Relaxed structures from a DFT study of the reaction Si3H8(g) → Si3H7* + H* (dissociative adsorption) at two neighbouring rebonded atoms at a step's foot (bare Si and bare Si) on otherwise H-covered Si(001)-2×1 with rebonded SB steps

They can include metastable forms and reference structures, such as a clean host or a free molecule. Learned potentials proposed many of the starting structures, and made any amorphous part.

A slab (H98Si207), relaxed in r2SCAN+rVV10 with the first 128 atoms held:
305
Lattice="15.3748 0 0 0 30.7495 0 0 0 27.5" pbc="T T F"
H 1.922 0.789 6
H 5.766 0.789 6
H 9.609 0.789 6
H 13.453 0.789 6
H 1.922 3.055 6
H 5.766 3.055 6
H 9.609 3.055 6
H 13.453 3.055 6
H 1.922 4.633 6
H 5.766 4.633 6
H 9.609 4.633 6
H 13.453 4.633 6
H 1.922 6.899 6
H 5.766 6.899 6
H 9.609 6.899 6
H 13.453 6.899 6
H 1.922 8.476 6
H 5.766 8.476 6
H 9.609 8.476 6
H 13.453 8.476 6
H 1.922 10.742 6
H 5.766 10.742 6
H 9.609 10.742 6
H 13.453 10.742 6
H 1.922 12.32 6
H 5.766 12.32 6
H 9.609 12.32 6
H 13.453 12.32 6
H 1.922 14.586 6
H 5.766 14.586 6
H 9.609 14.586 6
H 13.453 14.586 6
H 1.922 16.164 6
H 5.766 16.164 6
H 9.609 16.164 6
H 13.453 16.164 6
H 1.922 18.43 6
H 5.766 18.43 6
H 9.609 18.43 6
H 13.453 18.43 6
H 1.922 20.007 6
H 5.766 20.007 6
H 9.609 20.007 6
H 13.453 20.007 6
H 1.922 22.273 6
H 5.766 22.273 6
H 9.609 22.273 6
H 13.453 22.273 6
H 1.922 23.851 6
H 5.766 23.851 6
H 9.609 23.851 6
H 13.453 23.851 6
H 1.922 26.117 6
H 5.766 26.117 6
H 9.609 26.117 6
H 13.453 26.117 6
H 1.922 27.695 6
H 5.766 27.695 6
H 9.609 27.695 6
H 13.453 27.695 6
H 1.922 29.961 6
H 5.766 29.961 6
H 9.609 29.961 6
H 13.453 29.961 6
Si 1.922 1.922 6.968
Si 5.766 1.922 6.968
Si 9.609 1.922 6.968
Si 13.453 1.922 6.968
Si 1.922 5.766 6.968
Si 5.766 5.766 6.968
Si 9.609 5.766 6.968
Si 13.453 5.766 6.968
Si 1.922 9.609 6.968
Si 5.766 9.609 6.968
Si 9.609 9.609 6.968
Si 13.453 9.609 6.968
Si 1.922 13.453 6.968
Si 5.766 13.453 6.968
Si 9.609 13.453 6.968
Si 13.453 13.453 6.968
Si 1.922 17.297 6.968
Si 5.766 17.297 6.968
Si 9.609 17.297 6.968
Si 13.453 17.297 6.968
Si 1.922 21.14 6.968
Si 5.766 21.14 6.968
Si 9.609 21.14 6.968
Si 13.453 21.14 6.968
Si 1.922 24.984 6.968
Si 5.766 24.984 6.968
Si 9.609 24.984 6.968
Si 13.453 24.984 6.968
Si 1.922 28.828 6.968
Si 5.766 28.828 6.968
Si 9.609 28.828 6.968
Si 13.453 28.828 6.968
Si 0 1.922 8.327
Si 3.844 1.922 8.327
Si 7.687 1.922 8.327
Si 11.531 1.922 8.327
Si 0 5.766 8.327
Si 3.844 5.766 8.327
Si 7.687 5.766 8.327
Si 11.531 5.766 8.327
Si 0 9.609 8.327
Si 3.844 9.609 8.327
Si 7.687 9.609 8.327
Si 11.531 9.609 8.327
Si 0 13.453 8.327
Si 3.844 13.453 8.327
Si 7.687 13.453 8.327
Si 11.531 13.453 8.327
Si 0 17.297 8.327
Si 3.844 17.297 8.327
Si 7.687 17.297 8.327
Si 11.531 17.297 8.327
Si 0 21.14 8.327
Si 3.844 21.14 8.327
Si 7.687 21.14 8.327
Si 11.531 21.14 8.327
Si 0 24.984 8.327
Si 3.844 24.984 8.327
Si 7.687 24.984 8.327
Si 11.531 24.984 8.327
Si 0 28.828 8.327
Si 3.844 28.828 8.327
Si 7.687 28.828 8.327
Si 11.531 28.828 8.327
Si -0.001 3.844 9.63
Si 3.842 3.844 9.63
Si 7.69 3.844 9.63
Si 11.532 3.844 9.63
Si 3.86 11.522 9.623
Si 7.671 11.529 9.61
Si 11.565 11.528 9.612
Si 15.344 11.526 9.62
Si 3.863 26.911 9.616
Si 7.668 26.911 9.616
Si 11.551 26.911 9.615
Si 15.355 26.911 9.615
Si 3.864 15.381 9.668
Si 7.664 15.381 9.667
Si 11.56 15.382 9.668
Si 15.346 15.38 9.669
Si 3.876 19.218 9.711
Si 7.655 19.218 9.711
Si 11.565 19.219 9.71
Si 15.342 19.218 9.71
Si 3.869 23.056 9.669
Si 7.663 23.056 9.669
Si 11.556 23.057 9.668
Si 15.35 23.057 9.668
Si 3.838 7.718 9.794
Si 7.69 7.716 9.789
Si 11.542 7.714 9.792
Si 15.363 7.72 9.801
Si -0.001 30.718 9.793
Si 3.846 30.719 9.795
Si 7.685 30.719 9.794
Si 11.533 30.719 9.794
Si 9.616 11.517 10.85
Si 1.921 3.844 10.945
Si 5.766 3.84 10.942
Si 9.611 3.845 10.946
Si 13.454 3.847 10.947
Si 1.914 11.495 10.871
Si 9.612 15.391 10.948
Si 1.922 26.939 10.869
Si 9.609 26.94 10.869
Si 5.778 11.581 10.965
Si 13.447 11.562 10.98
Si 1.918 15.379 10.954
Si 1.921 19.217 11.006
Si 9.611 19.221 11.006
Si 1.922 23.056 10.953
Si 9.61 23.057 10.953
Si 5.766 26.857 10.958
Si 13.453 26.857 10.958
Si 5.764 15.434 11.067
Si 13.451 15.417 11.079
Si 5.766 23.009 11.073
Si 13.453 23.009 11.073
Si 1.917 7.758 11.236
Si 5.767 7.759 11.234
Si 9.614 7.756 11.217
Si 5.766 19.219 11.174
Si 13.453 19.217 11.173
Si 1.922 30.679 11.234
Si 5.766 30.658 11.245
Si 9.609 30.678 11.233
Si 13.454 30.658 11.243
Si 13.447 7.8 11.265
Si 1.909 13.391 12.164
Si 9.639 13.407 12.152
Si 1.922 25.043 12.161
Si 9.61 25.044 12.161
Si 5.752 13.479 12.336
Si 13.434 13.46 12.348
Si 1.92 17.268 12.304
Si 9.615 17.273 12.304
Si 1.922 21.167 12.304
Si 9.61 21.17 12.304
Si 5.766 24.966 12.338
Si 13.453 24.966 12.338
Si 1.921 2.009 12.428
Si 5.766 2.002 12.427
Si 9.609 2.007 12.426
Si 13.456 2.001 12.422
Si 1.92 5.677 12.43
Si 5.765 5.676 12.428
Si 9.615 5.682 12.431
Si 13.454 5.692 12.428
Si 1.902 9.848 12.529
Si 9.732 9.85 12.476
Si 1.922 28.588 12.525
Si 9.609 28.588 12.525
Si 5.738 9.848 12.569
Si 13.37 9.889 12.606
Si 5.764 17.273 12.558
Si 13.452 17.27 12.553
Si 5.766 21.165 12.557
Si 13.453 21.164 12.555
Si 5.766 28.557 12.559
Si 13.453 28.557 12.559
Si 7.776 10.706 13.479
Si 7.758 13.196 13.533
Si -0.001 2.638 13.642
Si 3.845 2.636 13.642
Si 7.688 2.638 13.641
Si 11.535 2.627 13.637
Si 3.843 5.047 13.643
Si 7.69 5.049 13.64
Si 11.538 5.035 13.638
Si 15.371 5.049 13.644
Si 0.049 13.123 13.569
Si 3.772 13.14 13.569
Si 11.462 13.078 13.589
Si 0.063 25.303 13.567
Si 3.781 25.303 13.567
Si 7.75 25.304 13.567
Si 11.469 25.304 13.567
Si 3.801 10.645 13.744
Si 15.364 10.62 13.739
Si 0.024 27.802 13.736
Si 3.82 27.802 13.736
Si 7.711 27.802 13.736
Si 11.508 27.803 13.736
Si 0.113 17.179 13.803
Si 3.726 17.181 13.804
Si 7.806 17.187 13.801
Si 11.42 17.177 13.806
Si 0.115 21.256 13.803
Si 3.728 21.256 13.804
Si 7.804 21.258 13.803
Si 11.417 21.257 13.804
Si 11.466 10.542 13.983
H 9.884 7.694 14.56
Si 10.844 15.049 14.884
Si 0.702 15.061 14.898
Si 3.123 15.071 14.904
Si 8.427 15.087 14.909
Si 0.711 23.369 14.9
Si 3.132 23.37 14.9
Si 8.4 23.371 14.901
Si 10.821 23.37 14.9
H 0 2.109 15.039
H 3.845 2.11 15.04
H 7.687 2.114 15.04
H 11.533 2.104 15.036
H 11.543 5.535 15.049
H 0.001 5.572 15.043
H 3.847 5.574 15.04
H 7.683 5.576 15.038
Si 0.713 19.217 14.979
Si 3.127 19.219 14.981
Si 8.406 19.222 14.981
Si 10.821 19.218 14.979
H 8.023 10.186 15.102
H 0.04 28.293 15.146
H 3.804 28.293 15.146
H 7.727 28.294 15.146
H 11.492 28.294 15.145
H 13.275 8.074 15.17
H 0.051 10.15 15.156
H 3.805 10.148 15.152
Si 10.186 8.044 15.976
H 0.223 15.069 16.313
H 3.612 15.067 16.316
H 7.918 15.059 16.314
H 11.312 15.067 16.305
H 0.227 23.369 16.313
H 3.617 23.369 16.314
H 7.915 23.371 16.314
H 11.305 23.371 16.313
Si 12.467 8.35 16.386
Si 8.919 9.944 16.408
H 0.22 19.218 16.39
H 3.621 19.218 16.39
H 7.91 19.22 16.391
H 11.312 19.221 16.39
H 9.573 11.244 16.679
H 9.619 6.929 16.796
H 12.752 9.704 16.921
H 7.763 9.775 17.331
H 12.864 7.346 17.417

A slab (H98Si207), relaxed in r2SCAN+rVV10 with the first 128 atoms held:
305
Lattice="15.3748 0 0 0 30.7495 0 0 0 27.5" pbc="T T F"
H 1.922 0.789 6
H 5.766 0.789 6
H 9.609 0.789 6
H 13.453 0.789 6
H 1.922 3.055 6
H 5.766 3.055 6
H 9.609 3.055 6
H 13.453 3.055 6
H 1.922 4.633 6
H 5.766 4.633 6
H 9.609 4.633 6
H 13.453 4.633 6
H 1.922 6.899 6
H 5.766 6.899 6
H 9.609 6.899 6
H 13.453 6.899 6
H 1.922 8.476 6
H 5.766 8.476 6
H 9.609 8.476 6
H 13.453 8.476 6
H 1.922 10.742 6
H 5.766 10.742 6
H 9.609 10.742 6
H 13.453 10.742 6
H 1.922 12.32 6
H 5.766 12.32 6
H 9.609 12.32 6
H 13.453 12.32 6
H 1.922 14.586 6
H 5.766 14.586 6
H 9.609 14.586 6
H 13.453 14.586 6
H 1.922 16.164 6
H 5.766 16.164 6
H 9.609 16.164 6
H 13.453 16.164 6
H 1.922 18.43 6
H 5.766 18.43 6
H 9.609 18.43 6
H 13.453 18.43 6
H 1.922 20.007 6
H 5.766 20.007 6
H 9.609 20.007 6
H 13.453 20.007 6
H 1.922 22.273 6
H 5.766 22.273 6
H 9.609 22.273 6
H 13.453 22.273 6
H 1.922 23.851 6
H 5.766 23.851 6
H 9.609 23.851 6
H 13.453 23.851 6
H 1.922 26.117 6
H 5.766 26.117 6
H 9.609 26.117 6
H 13.453 26.117 6
H 1.922 27.695 6
H 5.766 27.695 6
H 9.609 27.695 6
H 13.453 27.695 6
H 1.922 29.961 6
H 5.766 29.961 6
H 9.609 29.961 6
H 13.453 29.961 6
Si 1.922 1.922 6.968
Si 5.766 1.922 6.968
Si 9.609 1.922 6.968
Si 13.453 1.922 6.968
Si 1.922 5.766 6.968
Si 5.766 5.766 6.968
Si 9.609 5.766 6.968
Si 13.453 5.766 6.968
Si 1.922 9.609 6.968
Si 5.766 9.609 6.968
Si 9.609 9.609 6.968
Si 13.453 9.609 6.968
Si 1.922 13.453 6.968
Si 5.766 13.453 6.968
Si 9.609 13.453 6.968
Si 13.453 13.453 6.968
Si 1.922 17.297 6.968
Si 5.766 17.297 6.968
Si 9.609 17.297 6.968
Si 13.453 17.297 6.968
Si 1.922 21.14 6.968
Si 5.766 21.14 6.968
Si 9.609 21.14 6.968
Si 13.453 21.14 6.968
Si 1.922 24.984 6.968
Si 5.766 24.984 6.968
Si 9.609 24.984 6.968
Si 13.453 24.984 6.968
Si 1.922 28.828 6.968
Si 5.766 28.828 6.968
Si 9.609 28.828 6.968
Si 13.453 28.828 6.968
Si 0 1.922 8.327
Si 3.844 1.922 8.327
Si 7.687 1.922 8.327
Si 11.531 1.922 8.327
Si 0 5.766 8.327
Si 3.844 5.766 8.327
Si 7.687 5.766 8.327
Si 11.531 5.766 8.327
Si 0 9.609 8.327
Si 3.844 9.609 8.327
Si 7.687 9.609 8.327
Si 11.531 9.609 8.327
Si 0 13.453 8.327
Si 3.844 13.453 8.327
Si 7.687 13.453 8.327
Si 11.531 13.453 8.327
Si 0 17.297 8.327
Si 3.844 17.297 8.327
Si 7.687 17.297 8.327
Si 11.531 17.297 8.327
Si 0 21.14 8.327
Si 3.844 21.14 8.327
Si 7.687 21.14 8.327
Si 11.531 21.14 8.327
Si 0 24.984 8.327
Si 3.844 24.984 8.327
Si 7.687 24.984 8.327
Si 11.531 24.984 8.327
Si 0 28.828 8.327
Si 3.844 28.828 8.327
Si 7.687 28.828 8.327
Si 11.531 28.828 8.327
Si 3.842 3.844 9.63
Si 7.689 3.844 9.631
Si 11.531 3.844 9.63
Si 15.373 3.844 9.629
Si 3.86 11.523 9.62
Si 7.673 11.529 9.61
Si 11.567 11.528 9.613
Si 15.344 11.525 9.621
Si 3.863 26.911 9.616
Si 7.668 26.911 9.616
Si 11.551 26.911 9.616
Si 15.355 26.911 9.615
Si 3.865 15.38 9.67
Si 7.664 15.38 9.668
Si 11.56 15.381 9.669
Si 15.348 15.38 9.668
Si 3.877 19.218 9.712
Si 7.655 19.218 9.711
Si 11.565 19.219 9.71
Si 15.342 19.218 9.71
Si 3.869 23.056 9.669
Si 7.663 23.056 9.669
Si 11.556 23.057 9.668
Si 15.35 23.057 9.669
Si 3.836 7.715 9.789
Si 7.69 7.716 9.789
Si 11.543 7.715 9.792
Si 15.362 7.721 9.8
Si 3.845 30.719 9.795
Si 7.686 30.719 9.795
Si 11.533 30.719 9.795
Si 15.372 30.719 9.794
Si 1.92 3.843 10.944
Si 5.765 3.839 10.943
Si 9.61 3.846 10.946
Si 13.452 3.847 10.946
Si 1.916 11.496 10.868
Si 9.618 11.515 10.851
Si 1.922 26.939 10.869
Si 9.609 26.941 10.869
Si 5.776 11.581 10.96
Si 13.449 11.561 10.984
Si 1.919 15.377 10.955
Si 9.611 15.388 10.951
Si 1.922 19.217 11.007
Si 9.611 19.221 11.006
Si 1.922 23.055 10.953
Si 9.61 23.057 10.953
Si 5.766 26.857 10.958
Si 13.453 26.857 10.958
Si 5.766 15.431 11.07
Si 13.454 15.418 11.078
Si 5.766 23.008 11.073
Si 13.453 23.009 11.073
Si 1.917 7.757 11.233
Si 5.763 7.755 11.227
Si 9.615 7.757 11.218
Si 5.766 19.217 11.175
Si 13.454 19.217 11.173
Si 1.921 30.679 11.234
Si 5.766 30.658 11.245
Si 9.609 30.681 11.235
Si 13.452 30.661 11.246
Si 13.447 7.802 11.266
Si 1.911 13.39 12.165
Si 9.639 13.403 12.157
Si 1.922 25.043 12.161
Si 9.61 25.044 12.161
Si 5.756 13.474 12.34
Si 13.441 13.462 12.346
Si 1.921 17.267 12.305
Si 9.615 17.273 12.304
Si 1.922 21.167 12.304
Si 9.611 21.17 12.304
Si 5.766 24.966 12.338
Si 13.453 24.967 12.338
Si 1.919 2.009 12.429
Si 5.765 2.002 12.428
Si 9.61 2.012 12.43
Si 13.452 2.006 12.427
Si 1.918 5.678 12.428
Si 5.762 5.677 12.428
Si 9.613 5.685 12.428
Si 13.451 5.693 12.423
Si 1.905 9.847 12.522
Si 9.738 9.849 12.479
Si 1.922 28.588 12.525
Si 9.609 28.589 12.526
Si 5.728 9.841 12.55
Si 13.37 9.889 12.616
Si 5.766 17.271 12.559
Si 13.454 17.27 12.552
Si 5.766 21.164 12.557
Si 13.454 21.164 12.555
Si 5.766 28.557 12.56
Si 13.453 28.558 12.559
Si 7.764 10.682 13.46
Si 7.761 13.185 13.544
Si 3.843 2.636 13.642
Si 7.686 2.641 13.642
Si 11.533 2.642 13.643
Si 15.372 2.641 13.642
Si 3.839 5.047 13.642
Si 7.688 5.053 13.639
Si 11.535 5.054 13.643
Si 15.368 5.052 13.641
Si 0.052 13.12 13.574
Si 3.774 13.137 13.57
Si 11.47 13.092 13.586
Si 0.063 25.303 13.567
Si 3.781 25.303 13.567
Si 7.75 25.304 13.567
Si 11.469 25.304 13.567
Si -0.001 10.614 13.738
Si 3.802 10.641 13.74
Si 0.024 27.802 13.736
Si 3.82 27.802 13.736
Si 7.711 27.802 13.737
Si 11.508 27.803 13.736
Si 0.114 17.177 13.804
Si 3.727 17.18 13.805
Si 7.808 17.185 13.803
Si 11.421 17.181 13.805
Si 0.116 21.255 13.804
Si 3.728 21.255 13.804
Si 7.804 21.257 13.804
Si 11.417 21.258 13.803
Si 11.468 10.565 13.991
Si 0.705 15.06 14.9
Si 3.126 15.069 14.905
Si 8.429 15.084 14.913
Si 10.849 15.056 14.885
Si 0.712 23.369 14.9
Si 3.132 23.369 14.9
Si 8.4 23.37 14.901
Si 10.821 23.371 14.9
H -0.001 2.114 15.04
H 3.843 2.112 15.04
H 7.686 2.12 15.042
H 11.531 2.115 15.041
H 3.841 5.572 15.039
H 7.685 5.581 15.037
H 11.529 5.581 15.041
H 15.373 5.578 15.039
Si 0.713 19.216 14.98
Si 3.128 19.218 14.981
Si 8.407 19.221 14.982
Si 10.822 19.22 14.979
H 0.082 10.128 15.147
H 3.81 10.139 15.146
H 7.897 10.171 15.08
H 0.04 28.293 15.146
H 3.804 28.293 15.146
H 7.727 28.293 15.146
H 11.492 28.294 15.146
H 9.395 8.266 15.433
Si 8.814 9.419 16.157
H 0.226 15.068 16.315
H 3.615 15.066 16.316
H 7.92 15.062 16.317
H 11.322 15.074 16.303
H 0.227 23.369 16.313
H 3.617 23.369 16.313
H 7.915 23.37 16.314
H 11.305 23.371 16.313
H 10.052 12.279 16.371
H 0.221 19.218 16.39
H 3.622 19.218 16.39
H 7.912 19.22 16.391
H 11.314 19.222 16.39
H 13.355 11.132 16.514
H 12.501 8.833 16.583
H 7.67 8.96 16.991
Si 10.22 11.002 17.117
Si 12.412 10.193 17.167
H 9.677 11.254 18.49
H 12.809 10.1 18.605

A slab (H98Si207), relaxed in r2SCAN+rVV10 with the first 128 atoms held:
305
Lattice="15.3748 0 0 0 30.7495 0 0 0 27.5" pbc="T T F"
H 1.922 0.789 6
H 5.766 0.789 6
H 9.609 0.789 6
H 13.453 0.789 6
H 1.922 3.055 6
H 5.766 3.055 6
H 9.609 3.055 6
H 13.453 3.055 6
H 1.922 4.633 6
H 5.766 4.633 6
H 9.609 4.633 6
H 13.453 4.633 6
H 1.922 6.899 6
H 5.766 6.899 6
H 9.609 6.899 6
H 13.453 6.899 6
H 1.922 8.476 6
H 5.766 8.476 6
H 9.609 8.476 6
H 13.453 8.476 6
H 1.922 10.742 6
H 5.766 10.742 6
H 9.609 10.742 6
H 13.453 10.742 6
H 1.922 12.32 6
H 5.766 12.32 6
H 9.609 12.32 6
H 13.453 12.32 6
H 1.922 14.586 6
H 5.766 14.586 6
H 9.609 14.586 6
H 13.453 14.586 6
H 1.922 16.164 6
H 5.766 16.164 6
H 9.609 16.164 6
H 13.453 16.164 6
H 1.922 18.43 6
H 5.766 18.43 6
H 9.609 18.43 6
H 13.453 18.43 6
H 1.922 20.007 6
H 5.766 20.007 6
H 9.609 20.007 6
H 13.453 20.007 6
H 1.922 22.273 6
H 5.766 22.273 6
H 9.609 22.273 6
H 13.453 22.273 6
H 1.922 23.851 6
H 5.766 23.851 6
H 9.609 23.851 6
H 13.453 23.851 6
H 1.922 26.117 6
H 5.766 26.117 6
H 9.609 26.117 6
H 13.453 26.117 6
H 1.922 27.695 6
H 5.766 27.695 6
H 9.609 27.695 6
H 13.453 27.695 6
H 1.922 29.961 6
H 5.766 29.961 6
H 9.609 29.961 6
H 13.453 29.961 6
Si 1.922 1.922 6.968
Si 5.766 1.922 6.968
Si 9.609 1.922 6.968
Si 13.453 1.922 6.968
Si 1.922 5.766 6.968
Si 5.766 5.766 6.968
Si 9.609 5.766 6.968
Si 13.453 5.766 6.968
Si 1.922 9.609 6.968
Si 5.766 9.609 6.968
Si 9.609 9.609 6.968
Si 13.453 9.609 6.968
Si 1.922 13.453 6.968
Si 5.766 13.453 6.968
Si 9.609 13.453 6.968
Si 13.453 13.453 6.968
Si 1.922 17.297 6.968
Si 5.766 17.297 6.968
Si 9.609 17.297 6.968
Si 13.453 17.297 6.968
Si 1.922 21.14 6.968
Si 5.766 21.14 6.968
Si 9.609 21.14 6.968
Si 13.453 21.14 6.968
Si 1.922 24.984 6.968
Si 5.766 24.984 6.968
Si 9.609 24.984 6.968
Si 13.453 24.984 6.968
Si 1.922 28.828 6.968
Si 5.766 28.828 6.968
Si 9.609 28.828 6.968
Si 13.453 28.828 6.968
Si 0 1.922 8.327
Si 3.844 1.922 8.327
Si 7.687 1.922 8.327
Si 11.531 1.922 8.327
Si 0 5.766 8.327
Si 3.844 5.766 8.327
Si 7.687 5.766 8.327
Si 11.531 5.766 8.327
Si 0 9.609 8.327
Si 3.844 9.609 8.327
Si 7.687 9.609 8.327
Si 11.531 9.609 8.327
Si 0 13.453 8.327
Si 3.844 13.453 8.327
Si 7.687 13.453 8.327
Si 11.531 13.453 8.327
Si 0 17.297 8.327
Si 3.844 17.297 8.327
Si 7.687 17.297 8.327
Si 11.531 17.297 8.327
Si 0 21.14 8.327
Si 3.844 21.14 8.327
Si 7.687 21.14 8.327
Si 11.531 21.14 8.327
Si 0 24.984 8.327
Si 3.844 24.984 8.327
Si 7.687 24.984 8.327
Si 11.531 24.984 8.327
Si 0 28.828 8.327
Si 3.844 28.828 8.327
Si 7.687 28.828 8.327
Si 11.531 28.828 8.327
Si 0.002 3.844 9.63
Si 3.846 3.844 9.63
Si 7.688 3.844 9.63
Si 11.53 3.844 9.631
Si 3.874 11.525 9.622
Si 7.647 11.53 9.609
Si 11.545 11.529 9.609
Si 15.358 11.522 9.622
Si 3.863 26.911 9.615
Si 7.668 26.911 9.615
Si 11.551 26.91 9.616
Si 15.355 26.91 9.616
Si 3.872 15.379 9.669
Si 7.659 15.381 9.669
Si 11.554 15.38 9.668
Si 15.354 15.38 9.67
Si 3.876 19.218 9.71
Si 7.653 19.219 9.71
Si 11.563 19.218 9.711
Si 15.342 19.218 9.711
Si 3.868 23.056 9.668
Si 7.662 23.057 9.668
Si 11.556 23.056 9.669
Si 15.35 23.056 9.669
Si 0.007 7.716 9.792
Si 3.857 7.721 9.801
Si 7.676 7.714 9.792
Si 11.527 7.717 9.79
Si -0.001 30.719 9.794
Si 3.846 30.719 9.794
Si 7.685 30.719 9.794
Si 11.533 30.719 9.794
Si 9.596 11.517 10.842
Si 1.924 3.843 10.945
Si 5.767 3.848 10.947
Si 9.609 3.847 10.946
Si 13.454 3.839 10.943
Si 1.929 11.494 10.871
Si 1.922 26.939 10.869
Si 9.609 26.94 10.869
Si 5.77 11.558 10.984
Si 13.441 11.579 10.963
Si 1.926 15.377 10.954
Si 9.607 15.388 10.951
Si 1.922 19.217 11.006
Si 9.608 19.22 11.006
Si 1.922 23.055 10.953
Si 9.609 23.057 10.953
Si 5.765 26.857 10.958
Si 13.453 26.856 10.958
Si 5.767 15.415 11.079
Si 13.453 15.432 11.069
Si 5.765 23.008 11.072
Si 13.453 23.008 11.073
Si 1.928 7.759 11.235
Si 9.603 7.763 11.22
Si 13.453 7.755 11.23
Si 5.764 19.216 11.173
Si 13.452 19.217 11.175
Si 1.923 30.679 11.234
Si 5.766 30.66 11.246
Si 9.608 30.679 11.233
Si 13.454 30.656 11.244
Si 5.772 7.804 11.267
Si 1.935 13.39 12.164
Si 9.575 13.4 12.155
Si 1.922 25.042 12.161
Si 9.609 25.044 12.161
Si 5.785 13.458 12.347
Si 13.466 13.475 12.338
Si 1.924 17.267 12.304
Si 9.603 17.273 12.305
Si 1.922 21.167 12.304
Si 9.608 21.169 12.304
Si 5.765 24.966 12.337
Si 13.453 24.966 12.338
Si 1.925 2.009 12.429
Si 5.767 2.005 12.426
Si 9.607 2.009 12.427
Si 13.456 1.999 12.425
Si 1.926 5.678 12.428
Si 5.768 5.694 12.422
Si 9.607 5.686 12.43
Si 13.456 5.675 12.43
Si 1.943 9.848 12.53
Si 9.463 9.861 12.471
Si 1.922 28.587 12.525
Si 9.609 28.588 12.525
Si 13.483 9.842 12.562
Si 5.861 9.891 12.618
Si 5.766 17.269 12.552
Si 13.453 17.271 12.56
Si 5.765 21.163 12.554
Si 13.452 21.164 12.557
Si 5.765 28.558 12.559
Si 13.453 28.556 12.559
Si 11.441 10.695 13.451
Si 11.458 13.196 13.537
Si 0.001 2.635 13.642
Si 3.848 2.64 13.642
Si 7.687 2.641 13.643
Si 11.533 2.63 13.637
Si 0.004 5.046 13.642
Si 11.531 5.038 13.637
Si 3.851 5.051 13.641
Si 7.684 5.053 13.642
Si 0.072 13.138 13.57
Si 3.795 13.121 13.57
Si 7.753 13.067 13.59
Si 0.062 25.302 13.567
Si 3.781 25.302 13.567
Si 7.749 25.303 13.567
Si 11.468 25.303 13.567
Si 0.042 10.642 13.743
Si 3.857 10.617 13.739
Si 0.024 27.801 13.736
Si 3.82 27.801 13.736
Si 7.711 27.802 13.736
Si 11.507 27.802 13.736
Si 0.118 17.18 13.804
Si 3.731 17.178 13.803
Si 7.798 17.177 13.806
Si 11.411 17.188 13.803
Si 0.116 21.255 13.804
Si 3.728 21.255 13.803
Si 7.801 21.256 13.803
Si 11.414 21.258 13.804
Si 7.753 10.528 14.036
H 10.437 7.983 14.744
Si 8.367 15.046 14.878
Si 0.721 15.07 14.904
Si 3.142 15.06 14.898
Si 10.786 15.088 14.911
Si 0.712 23.369 14.9
Si 3.132 23.368 14.9
Si 8.397 23.37 14.9
Si 10.818 23.37 14.901
H 0 2.11 15.04
H 3.846 2.113 15.04
H 7.689 2.114 15.041
H 11.532 2.11 15.037
H 11.54 5.545 15.044
H -0.001 5.573 15.04
H 3.846 5.576 15.039
H 7.69 5.58 15.041
Si 0.716 19.218 14.981
Si 3.131 19.216 14.979
Si 8.396 19.218 14.979
Si 10.811 19.223 14.983
H 11.191 10.274 15.119
H 0.039 28.293 15.146
H 3.804 28.293 15.146
H 7.727 28.294 15.146
H 11.492 28.294 15.146
H 0.033 10.145 15.151
H 3.797 10.144 15.156
Si 10.74 8.931 15.839
H 9.516 12.414 16.322
H 0.232 15.066 16.316
H 3.62 15.069 16.314
H 7.902 15.064 16.301
H 11.295 15.055 16.315
H 0.228 23.369 16.314
H 3.616 23.368 16.313
H 7.914 23.37 16.313
H 11.302 23.37 16.314
H 12.049 8.576 16.45
H 0.223 19.218 16.391
H 3.623 19.218 16.39
H 7.905 19.222 16.39
H 11.306 19.221 16.392
H 7.85 8.634 16.95
H 7.217 12.088 17.042
Si 9.019 9.46 17.334
Si 8.634 11.769 17.332
H 9.503 9.009 18.676
H 8.995 12.322 18.667
